Relaxed structures from a DFT study of Fe on Ga's site at the threading edge (a-type) dislocation in GaN (P63mc)

They can include metastable forms and reference structures, such as a clean host or a free molecule. Learned potentials proposed many of the starting structures, and made any amorphous part.

The defect in the dipole's cell (FeGa339N340, charge +1, net moment 4 μB), relaxed in r2SCAN:
680
Lattice="27.1054 0 -0.0001 1.511 27.6512 -0.0001 0 0 10.3674" pbc="T T T"
Ga 16.186 1.615 0
Ga 19.519 1.557 0.001
Ga 22.861 1.605 0.001
Ga 12.818 1.769 0
Ga 26.249 1.754 0.001
Ga 2.556 1.934 0
Ga 9.425 1.946 0
Ga 4.122 4.734 0
Ga 7.866 4.753 0.001
Ga 17.971 9.8 0.002
Ga 21.073 9.764 0.002
Ga 24.167 9.843 0.002
Ga 14.908 9.943 0.001
Ga 27.196 10.043 0.001
Ga 11.893 10.132 0
Ga 19.516 12.53 0.004
Ga 22.58 12.552 0.004
Ga 16.494 12.689 0.002
Ga 25.589 12.759 0.001
Ga 13.499 12.898 0
Ga 1.444 13.058 -0.001
Ga 10.525 13.127 -0.001
Ga 21.037 15.237 0
Ga 18.051 15.412 0.001
Ga 24.018 15.456 0.002
Ga 15.079 15.665 0.002
Ga 26.978 15.768 0.002
Ga 12.08 15.866 0.002
Ga 2.893 15.976 0.002
Ga 9.046 16.017 0.002
Ga 5.968 16.058 0.001
Ga 16.736 18.419 0.006
Ga 25.322 18.48 0.007
Ga 13.704 18.608 0.004
Ga 1.265 18.686 0.005
Ga 10.625 18.749 0.003
Ga 4.374 18.798 0.003
Ga 7.506 18.817 0.002
Ga 18.875 21.114 0
Ga 23.18 21.136 0.006
Ga 26.488 21.338 0
Ga 12.344 21.449 0.001
Ga 2.648 21.49 0.002
Ga 9.119 21.542 0.001
Ga 5.89 21.558 0.001
Ga 21.033 23.713 0.008
Ga 17.529 23.898 0.006
Ga 24.54 23.918 0.01
Ga 14.145 24.078 0.002
Ga 27.945 24.102 0.004
Ga 4.195 24.243 0.001
Ga 10.809 24.227 0.001
Ga 7.506 24.284 0.001
Ga 19.344 26.5 0.002
Ga 22.719 26.502 0.003
Ga 15.94 26.663 0.004
Ga 26.139 26.668 0.005
Ga 2.442 26.842 0.002
Ga 12.553 26.838 0.002
Ga 5.834 26.992 0
Ga 9.175 26.991 0
N 17.974 9.81 1.947
N 21.077 9.771 1.946
N 24.171 9.852 1.945
N 14.905 9.957 1.948
N 11.877 10.149 1.945
N 27.21 10.055 1.943
N 3.033 10.379 1.923
N 8.942 10.422 1.923
N 5.987 10.653 1.899
N 19.523 12.546 1.939
N 22.573 12.567 1.938
N 16.505 12.707 1.943
N 25.578 12.776 1.941
N 13.51 12.921 1.945
N 1.432 13.072 1.938
N 10.533 13.141 1.938
N 4.435 13.298 1.929
N 7.525 13.319 1.929
N 21.034 15.254 1.923
N 18.055 15.428 1.936
N 24.011 15.468 1.935
N 15.091 15.692 1.947
N 26.963 15.788 1.944
N 12.092 15.886 1.944
N 2.879 15.995 1.941
N 9.058 16.036 1.941
N 5.967 16.073 1.94
N 19.606 18.084 1.913
N 22.433 18.099 1.905
N 16.718 18.444 1.946
N 25.334 18.498 1.946
N 13.699 18.626 1.947
N 1.268 18.699 1.947
N 4.375 18.803 1.947
N 7.509 18.823 1.947
N 10.629 18.76 1.947
N 23.343 21.183 1.934
N 19.519 1.532 1.966
N 16.19 1.588 1.966
N 22.857 1.574 1.966
N 12.819 1.742 1.965
N 26.25 1.724 1.965
N 2.559 1.907 1.968
N 9.422 1.922 1.968
N 5.995 2.084 1.974
N 17.879 4.277 1.96
N 21.164 4.262 1.96
N 24.473 4.333 1.961
N 14.584 4.371 1.961
N 0.731 4.493 1.963
N 11.241 4.534 1.964
N 4.168 4.706 1.972
N 7.817 4.726 1.973
N 19.522 7.005 1.954
N 22.734 7.026 1.954
N 16.32 7.072 1.954
N 25.956 7.141 1.954
N 13.118 7.214 1.955
N 2.093 7.361 1.952
N 9.891 7.415 1.953
N 5.211 7.798 1.95
N 6.78 7.809 1.951
N 18.743 21.123 1.954
N 15.539 21.298 1.953
N 26.54 21.341 1.954
N 12.335 21.445 1.955
N 2.661 21.482 1.955
N 5.894 21.55 1.955
N 9.119 21.536 1.955
N 21.029 23.652 1.989
N 17.533 23.866 1.974
N 24.543 23.897 1.976
N 14.147 24.056 1.964
N 27.946 24.077 1.965
N 4.194 24.22 1.962
N 10.813 24.207 1.962
N 7.507 24.265 1.962
N 19.35 26.463 1.974
N 22.712 26.465 1.974
N 15.946 26.63 1.968
N 26.137 26.634 1.968
N 2.44 26.81 1.966
N 12.557 26.81 1.966
N 5.83 26.964 1.967
N 9.181 26.964 1.967
Ga 17.847 0.68 2.593
Ga 21.192 0.68 2.594
Ga 14.471 0.826 2.593
Ga 24.586 0.825 2.594
Ga 0.889 0.999 2.595
Ga 11.084 1.002 2.594
Ga 4.308 1.169 2.592
Ga 7.68 1.171 2.591
Ga 16.214 3.439 2.592
Ga 19.518 3.383 2.593
Ga 22.831 3.424 2.592
Ga 12.879 3.587 2.592
Ga 26.187 3.564 2.593
Ga 2.484 3.749 2.596
Ga 9.497 3.768 2.596
Ga 5.995 3.965 2.597
Ga 17.905 6.121 2.593
Ga 21.134 6.104 2.593
Ga 14.681 6.216 2.592
Ga 24.376 6.173 2.592
Ga 0.531 6.33 2.591
Ga 11.446 6.377 2.59
Ga 3.82 6.531 2.591
Ga 8.173 6.554 2.592
Ga 19.517 8.841 2.595
Ga 16.397 8.912 2.596
Ga 22.651 8.861 2.595
Ga 25.76 8.975 2.596
Ga 13.32 9.058 2.595
Ga 1.702 9.186 2.596
Ga 10.29 9.248 2.595
Ga 4.61 9.555 2.588
Ga 7.377 9.572 2.588
Ga 17.973 11.636 2.596
Ga 21.056 11.593 2.596
Ga 24.135 11.678 2.596
Ga 14.942 11.798 2.594
Ga 27.153 11.894 2.593
Ga 11.944 12 2.592
Ga 3.006 12.2 2.591
Ga 8.972 12.243 2.591
Ga 5.987 12.409 2.59
Ga 19.503 14.349 2.597
Ga 22.578 14.37 2.597
Ga 16.496 14.535 2.594
Ga 25.583 14.602 2.593
Ga 13.524 14.768 2.592
Ga 1.435 14.901 2.593
Ga 10.529 14.972 2.592
Ga 4.444 15.101 2.593
Ga 7.506 15.123 2.593
Ga 21.031 17.016 2.597
Ga 18.053 17.232 2.593
Ga 24.007 17.27 2.591
Ga 15.137 17.535 2.595
Ga 26.926 17.621 2.596
Ga 12.12 17.722 2.593
Ga 2.854 17.816 2.594
Ga 5.949 17.893 2.593
Ga 9.053 17.859 2.593
Ga 19.913 19.812 2.586
Ga 17.021 20.263 2.589
Ga 25.051 20.319 2.588
Ga 13.879 20.455 2.588
Ga 28.205 20.52 2.59
Ga 4.3 20.63 2.59
Ga 10.7 20.589 2.59
Ga 7.504 20.651 2.59
Ga 19.188 22.936 2.606
Ga 22.882 22.959 2.605
Ga 15.771 23.124 2.593
Ga 26.308 23.164 2.593
Ga 2.558 23.312 2.591
Ga 12.437 23.279 2.59
Ga 5.863 23.383 2.591
Ga 9.145 23.371 2.591
Ga 21.03 25.565 2.595
Ga 17.603 25.717 2.593
Ga 24.47 25.738 2.595
Ga 14.207 25.895 2.593
Ga 27.884 25.912 2.594
Ga 4.167 26.061 2.592
Ga 7.506 26.109 2.591
Ga 10.837 26.051 2.592
Fe 22.351 19.795 2.701
N 17.91 6.126 4.546
N 21.127 6.112 4.546
N 14.707 6.216 4.544
N 24.35 6.18 4.544
N 0.449 6.322 4.54
N 11.532 6.364 4.541
N 3.562 6.489 4.521
N 8.436 6.51 4.521
N 19.514 8.84 4.539
N 16.4 8.904 4.539
N 22.644 8.859 4.539
N 13.339 9.042 4.537
N 25.743 8.967 4.536
N 1.663 9.167 4.531
N 10.332 9.224 4.532
N 4.538 9.54 4.5
N 7.453 9.557 4.501
N 17.965 11.628 4.535
N 21.055 11.589 4.535
N 24.141 11.67 4.534
N 14.936 11.783 4.536
N 27.158 11.881 4.533
N 11.942 11.98 4.536
N 3.002 12.195 4.523
N 8.978 12.237 4.523
N 5.988 12.374 4.511
N 19.497 14.342 4.527
N 22.587 14.364 4.527
N 16.492 14.526 4.532
N 25.588 14.596 4.531
N 13.518 14.75 4.537
N 1.44 14.892 4.532
N 10.524 14.961 4.533
N 4.45 15.086 4.528
N 7.499 15.107 4.528
N 21.035 17.006 4.509
N 18.083 17.242 4.519
N 23.983 17.286 4.519
N 15.154 17.521 4.54
N 26.91 17.614 4.538
N 12.125 17.712 4.54
N 2.849 17.809 4.537
N 5.946 17.888 4.537
N 9.05 17.851 4.538
N 20.242 19.857 4.524
N 17.149 20.252 4.544
N 24.917 20.31 4.547
N 13.917 20.453 4.548
N 28.165 20.523 4.548
N 4.287 20.635 4.546
N 10.709 20.591 4.547
N 7.502 20.656 4.546
N 17.845 0.699 4.561
N 21.195 0.701 4.561
N 14.471 0.849 4.557
N 24.584 0.853 4.557
N 0.886 1.028 4.558
N 11.085 1.026 4.558
N 4.312 1.202 4.562
N 7.676 1.202 4.562
N 19.518 3.397 4.553
N 22.829 3.442 4.553
N 16.215 3.454 4.553
N 12.887 3.601 4.553
N 26.178 3.584 4.553
N 2.47 3.764 4.56
N 9.511 3.779 4.561
N 5.995 4.025 4.573
N 21.805 19.873 4.585
N 19.214 22.939 4.575
N 22.853 22.967 4.576
N 15.79 23.129 4.561
N 26.29 23.172 4.561
N 2.55 23.33 4.555
N 12.444 23.292 4.555
N 5.86 23.399 4.552
N 9.146 23.385 4.552
N 21.031 25.583 4.571
N 17.606 25.74 4.561
N 24.465 25.76 4.562
N 14.21 25.917 4.558
N 27.88 25.939 4.558
N 4.168 26.089 4.558
N 7.505 26.131 4.556
N 10.835 26.075 4.558
Ga 4.884 7.715 5.085
Ga 7.11 7.731 5.086
Ga 16.186 1.616 5.184
Ga 19.519 1.558 5.184
Ga 22.861 1.606 5.185
Ga 12.818 1.769 5.184
Ga 26.249 1.755 5.184
Ga 2.556 1.934 5.184
Ga 9.425 1.946 5.183
Ga 5.995 2.12 5.181
Ga 17.879 4.293 5.182
Ga 21.162 4.28 5.182
Ga 14.589 4.386 5.18
Ga 24.467 4.353 5.181
Ga 0.713 4.508 5.178
Ga 11.26 4.545 5.177
Ga 4.122 4.734 5.184
Ga 7.865 4.753 5.184
Ga 19.521 7.01 5.183
Ga 22.72 7.031 5.182
Ga 16.331 7.073 5.181
Ga 25.912 7.143 5.18
Ga 13.164 7.21 5.178
Ga 1.947 7.351 5.179
Ga 10.041 7.402 5.179
Ga 17.971 9.801 5.186
Ga 21.073 9.765 5.187
Ga 24.167 9.844 5.187
Ga 14.907 9.943 5.184
Ga 27.196 10.043 5.184
Ga 11.893 10.132 5.184
Ga 3.013 10.376 5.178
Ga 8.967 10.418 5.178
Ga 5.989 10.576 5.166
Ga 19.516 12.531 5.19
Ga 22.58 12.553 5.19
Ga 16.493 12.689 5.186
Ga 25.59 12.759 5.186
Ga 13.499 12.898 5.184
Ga 1.444 13.058 5.183
Ga 10.525 13.127 5.183
Ga 4.451 13.268 5.182
Ga 7.513 13.289 5.182
Ga 21.036 15.236 5.196
Ga 18.048 15.41 5.19
Ga 24.02 15.454 5.19
Ga 15.078 15.665 5.187
Ga 26.979 15.768 5.187
Ga 12.08 15.866 5.186
Ga 2.893 15.976 5.186
Ga 9.046 16.017 5.185
Ga 5.967 16.058 5.185
Ga 19.638 18.068 5.204
Ga 22.417 18.082 5.217
Ga 16.732 18.417 5.195
Ga 25.323 18.479 5.195
Ga 13.703 18.608 5.189
Ga 1.265 18.686 5.19
Ga 10.625 18.749 5.187
Ga 4.374 18.797 5.187
Ga 7.506 18.817 5.186
Ga 18.826 21.133 5.199
Ga 23.227 21.166 5.21
Ga 15.577 21.291 5.187
Ga 26.498 21.34 5.19
Ga 12.343 21.449 5.184
Ga 2.65 21.49 5.185
Ga 9.119 21.542 5.184
Ga 5.89 21.558 5.185
Ga 21.032 23.714 5.205
Ga 17.525 23.906 5.196
Ga 24.548 23.929 5.197
Ga 14.143 24.079 5.187
Ga 27.948 24.104 5.188
Ga 4.196 24.243 5.185
Ga 10.809 24.227 5.185
Ga 7.506 24.284 5.184
Ga 19.344 26.501 5.187
Ga 22.719 26.503 5.188
Ga 15.939 26.664 5.187
Ga 26.141 26.671 5.189
Ga 2.443 26.843 5.186
Ga 12.553 26.839 5.185
Ga 5.835 26.992 5.184
Ga 9.175 26.991 5.183
N 19.52 1.532 7.149
N 16.191 1.588 7.15
N 12.817 1.745 7.149
N 26.25 1.725 7.149
N 17.88 4.278 7.144
N 21.164 4.263 7.144
N 24.473 4.333 7.145
N 14.584 4.371 7.145
N 0.731 4.493 7.147
N 11.241 4.535 7.147
N 19.523 7.007 7.138
N 22.733 7.027 7.138
N 16.32 7.073 7.138
N 25.956 7.142 7.138
N 13.118 7.214 7.139
N 2.093 7.361 7.135
N 9.891 7.415 7.136
N 5.211 7.797 7.134
N 6.78 7.809 7.135
N 17.975 9.813 7.131
N 21.077 9.774 7.13
N 24.17 9.855 7.129
N 14.905 9.956 7.131
N 11.877 10.149 7.129
N 27.21 10.054 7.127
N 3.034 10.379 7.107
N 8.942 10.422 7.107
N 5.987 10.653 7.083
N 19.525 12.555 7.124
N 22.572 12.576 7.123
N 16.503 12.706 7.127
N 25.58 12.775 7.125
N 13.509 12.92 7.129
N 1.433 13.07 7.122
N 10.533 13.14 7.122
N 4.436 13.297 7.113
N 7.525 13.318 7.113
N 21.035 15.284 7.112
N 18.048 15.428 7.121
N 24.019 15.47 7.12
N 15.086 15.689 7.13
N 26.968 15.786 7.128
N 12.089 15.884 7.128
N 2.882 15.994 7.124
N 9.058 16.035 7.124
N 5.968 16.073 7.124
N 19.575 18.108 7.104
N 22.485 18.12 7.114
N 16.699 18.444 7.132
N 25.355 18.5 7.13
N 13.689 18.625 7.131
N 1.278 18.698 7.13
N 4.379 18.804 7.13
N 7.509 18.823 7.13
N 10.625 18.76 7.131
N 18.597 21.154 7.121
N 23.457 21.178 7.129
N 15.502 21.3 7.138
N 26.569 21.342 7.139
N 12.322 21.447 7.138
N 2.671 21.483 7.138
N 9.116 21.537 7.138
N 5.896 21.551 7.138
N 14.141 24.061 7.148
N 27.95 24.08 7.149
N 4.195 24.221 7.146
N 10.811 24.209 7.146
N 7.507 24.266 7.145
N 2.441 26.812 7.149
N 12.556 26.812 7.149
N 22.857 1.575 7.15
N 2.56 1.908 7.151
N 9.422 1.923 7.151
N 5.995 2.085 7.158
N 4.168 4.706 7.155
N 7.817 4.726 7.156
N 21.029 23.644 7.176
N 17.519 23.885 7.159
N 24.552 23.902 7.159
N 19.35 26.464 7.158
N 22.713 26.463 7.158
N 15.942 26.636 7.152
N 26.138 26.636 7.152
N 5.83 26.965 7.151
N 9.18 26.965 7.151
Ga 19.914 19.932 7.689
Ga 22.143 19.947 7.686
Ga 17.848 0.68 7.777
Ga 21.192 0.679 7.777
Ga 14.47 0.829 7.777
Ga 24.586 0.826 7.778
Ga 0.889 1 7.778
Ga 11.083 1.004 7.778
Ga 4.308 1.169 7.775
Ga 7.68 1.171 7.775
Ga 16.214 3.44 7.776
Ga 19.519 3.383 7.776
Ga 22.831 3.424 7.776
Ga 12.878 3.588 7.776
Ga 26.187 3.564 7.776
Ga 2.484 3.75 7.78
Ga 9.497 3.769 7.78
Ga 5.995 3.965 7.781
Ga 17.905 6.121 7.776
Ga 21.134 6.105 7.776
Ga 14.682 6.216 7.775
Ga 24.375 6.174 7.776
Ga 0.531 6.33 7.774
Ga 11.446 6.378 7.774
Ga 3.82 6.531 7.775
Ga 8.173 6.554 7.776
Ga 19.517 8.843 7.779
Ga 16.398 8.913 7.779
Ga 22.65 8.863 7.779
Ga 25.759 8.977 7.78
Ga 13.32 9.057 7.779
Ga 1.702 9.185 7.78
Ga 10.289 9.248 7.779
Ga 4.611 9.554 7.772
Ga 7.377 9.572 7.771
Ga 17.975 11.641 7.78
Ga 21.056 11.598 7.779
Ga 24.134 11.682 7.779
Ga 14.941 11.797 7.778
Ga 27.154 11.893 7.777
Ga 11.944 11.999 7.776
Ga 3.007 12.198 7.775
Ga 8.972 12.243 7.774
Ga 5.987 12.408 7.774
Ga 19.507 14.364 7.779
Ga 22.577 14.385 7.779
Ga 16.495 14.534 7.778
Ga 25.585 14.601 7.777
Ga 13.522 14.766 7.776
Ga 1.438 14.899 7.777
Ga 10.528 14.971 7.776
Ga 4.445 15.1 7.777
Ga 7.506 15.122 7.777
Ga 21.034 17.073 7.768
Ga 18.052 17.241 7.777
Ga 24.02 17.28 7.78
Ga 15.129 17.532 7.779
Ga 26.936 17.62 7.779
Ga 12.115 17.72 7.777
Ga 2.859 17.815 7.778
Ga 5.951 17.893 7.777
Ga 9.052 17.858 7.776
Ga 16.986 20.266 7.782
Ga 25.078 20.315 7.785
Ga 13.861 20.455 7.773
Ga 28.218 20.521 7.775
Ga 4.305 20.63 7.775
Ga 10.693 20.589 7.774
Ga 7.504 20.651 7.774
Ga 19.163 22.924 7.782
Ga 22.902 22.945 7.786
Ga 15.764 23.124 7.772
Ga 26.315 23.162 7.775
Ga 2.56 23.313 7.775
Ga 12.434 23.28 7.773
Ga 5.864 23.384 7.775
Ga 9.144 23.372 7.774
Ga 21.03 25.558 7.778
Ga 17.599 25.725 7.779
Ga 24.471 25.738 7.781
Ga 14.205 25.898 7.777
Ga 27.885 25.914 7.778
Ga 4.167 26.062 7.776
Ga 7.506 26.11 7.775
Ga 10.837 26.052 7.775
N 17.845 0.699 9.744
N 21.195 0.7 9.744
N 14.471 0.849 9.741
N 24.584 0.851 9.742
N 0.886 1.027 9.742
N 11.085 1.026 9.742
N 4.312 1.202 9.746
N 7.676 1.202 9.746
N 19.518 3.397 9.737
N 22.829 3.442 9.737
N 16.215 3.454 9.737
N 12.887 3.601 9.737
N 26.178 3.583 9.737
N 2.47 3.764 9.744
N 9.511 3.779 9.744
N 17.91 6.126 9.729
N 21.127 6.112 9.729
N 14.707 6.216 9.728
N 24.35 6.179 9.728
N 0.449 6.322 9.724
N 11.532 6.364 9.725
N 3.562 6.489 9.704
N 8.436 6.51 9.705
N 19.514 8.839 9.723
N 16.4 8.904 9.722
N 22.644 8.859 9.722
N 13.339 9.042 9.721
N 25.743 8.966 9.719
N 1.663 9.166 9.715
N 10.332 9.224 9.716
N 4.538 9.54 9.684
N 7.453 9.557 9.684
N 17.965 11.627 9.718
N 21.055 11.588 9.718
N 24.141 11.669 9.717
N 14.936 11.783 9.72
N 27.158 11.881 9.717
N 11.942 11.98 9.72
N 3.002 12.195 9.707
N 8.978 12.237 9.707
N 5.988 12.374 9.694
N 19.497 14.34 9.71
N 22.588 14.361 9.71
N 16.493 14.526 9.717
N 25.589 14.595 9.716
N 13.519 14.75 9.721
N 1.441 14.892 9.716
N 10.524 14.961 9.717
N 4.45 15.086 9.712
N 7.499 15.107 9.712
N 21.037 17.001 9.683
N 18.086 17.241 9.708
N 23.988 17.283 9.71
N 15.155 17.522 9.725
N 26.912 17.614 9.723
N 12.125 17.712 9.724
N 2.849 17.809 9.722
N 5.946 17.888 9.721
N 9.05 17.851 9.722
N 20.252 19.848 9.742
N 21.813 19.86 9.729
N 17.155 20.256 9.745
N 24.914 20.307 9.744
N 13.918 20.453 9.735
N 28.165 20.523 9.735
N 4.287 20.636 9.731
N 10.709 20.591 9.732
N 7.502 20.656 9.73
N 15.79 23.13 9.743
N 26.288 23.171 9.744
N 2.549 23.33 9.739
N 12.444 23.292 9.739
N 5.86 23.399 9.736
N 9.146 23.385 9.736
N 17.607 25.738 9.748
N 24.463 25.755 9.748
N 14.21 25.917 9.742
N 27.879 25.938 9.743
N 4.168 26.089 9.742
N 7.505 26.131 9.74
N 10.835 26.075 9.742
N 5.995 4.025 9.757
N 19.214 22.936 9.755
N 22.849 22.96 9.754
N 21.03 25.584 9.754
Ga 4.884 7.715 10.268
Ga 7.11 7.731 10.269
Ga 5.989 10.576 10.35
Ga 5.995 2.12 10.364
Ga 17.879 4.293 10.366
Ga 21.162 4.28 10.366
Ga 14.589 4.386 10.364
Ga 24.467 4.352 10.364
Ga 0.712 4.507 10.362
Ga 11.261 4.545 10.361
Ga 19.521 7.009 10.366
Ga 22.72 7.031 10.366
Ga 16.331 7.073 10.365
Ga 25.913 7.143 10.363
Ga 13.164 7.21 10.362
Ga 1.947 7.351 10.363
Ga 10.041 7.402 10.363
Ga 3.013 10.376 10.362
Ga 8.967 10.418 10.362
Ga 4.451 13.268 10.366
Ga 7.513 13.289 10.366
Ga 19.649 18.084 10.353
Ga 22.412 18.106 10.352
Ga 15.584 21.292 10.366
